Monoclinic CuCdAlSe3 from first principles

CuCdAlSe3 was built from CuCdAlS3 (Cm; itself a constructed crystal) by replacing S by Se.

Method
We optimised the atoms and lattice with plane-wave r2SCAN in VASP, keeping the symmetry. We then ran G0W0@HSE06 (VASP) on the result. For comparison we relaxed it with PBEsol (VASP).

Computing times, on virtual CPUs of a shared Intel Xeon server
Method | k-points | One run
r2SCAN (VASP) | 6×5×6 | not given
r2SCAN (GPAW) | 6×5×6 | 96 s on 8 CPUs
PBEsol (VASP) | 6×5×6 | not given
MN15-L (VASP) | 6×5×6 | not given
revTPSS (VASP) | 6×5×6 | not given
SOGGA11-X (VASP) | 4×3×4 | not given
HSE06 (VASP) | 4×3×4 | not given
G0W0@HSE06 (VASP) | 4×3×4 | not given
evGW0@r2SCAN (VASP) | 3×2×3 | not given
One run is the wall time to compute the 6-atom cell from scratch, at fixed geometry with those k-points, plus any analysis of its bands, orbitals and charges, which differs between methods.

The G0W0@HSE06 gap is rough, as its basis and k-mesh aren't fully converged.

Properties
Band gap (eV): r2SCAN gives 0.62, G0W0@HSE06 gives 1.40, PBEsol gives 0.22
Formation energy (eV/atom): r2SCAN gives −0.737, PBEsol gives −0.572
Volume per atom (Å³): r2SCAN gives 23.84, PBEsol gives 23.47
Harmonic-mean electron mass (m_e): r2SCAN gives 0.118

In r2SCAN the gap is direct; the valence edge is mainly Cu d and Se p. The self-consistent evGW0@r2SCAN in the program VASP gives a band gap of 1.02 eV. SOGGA11-X typically makes a semiconductor's gap 1.6 eV too wide. The hybrid SOGGA11-X in the program VASP disagrees on the band gap, giving 3.28 eV. RPA@r2SCAN in the program VASP has no result, as it didn't converge within the allowed steps.

Stability
At 0 K, the machine-learned potential SevenNet-l3i5 finds no imaginary vibration in a supercell of 24 atoms.

Structure
The crystal is monoclinic (Cm). Its primitive cell in JSON:
{"lattice_angstrom": [[0.0, 4.0424, 0.0], [-2.4807, 0.0, 5.2589], [6.7376, -2.0212, -0.0162]], "species": ["Al", "Se", "Se", "Se", "Cu", "Cd"], "fractional": [[0.3429, 0.3707, 0.6858], [0.8509, 0.1349, 0.7018], [0.4944, 0.7741, 0.9888], [0.1709, 0.3936, 0.3418], [0.0008, 0.0004, 0.0016], [0.6704, 0.6864, 0.3408]]}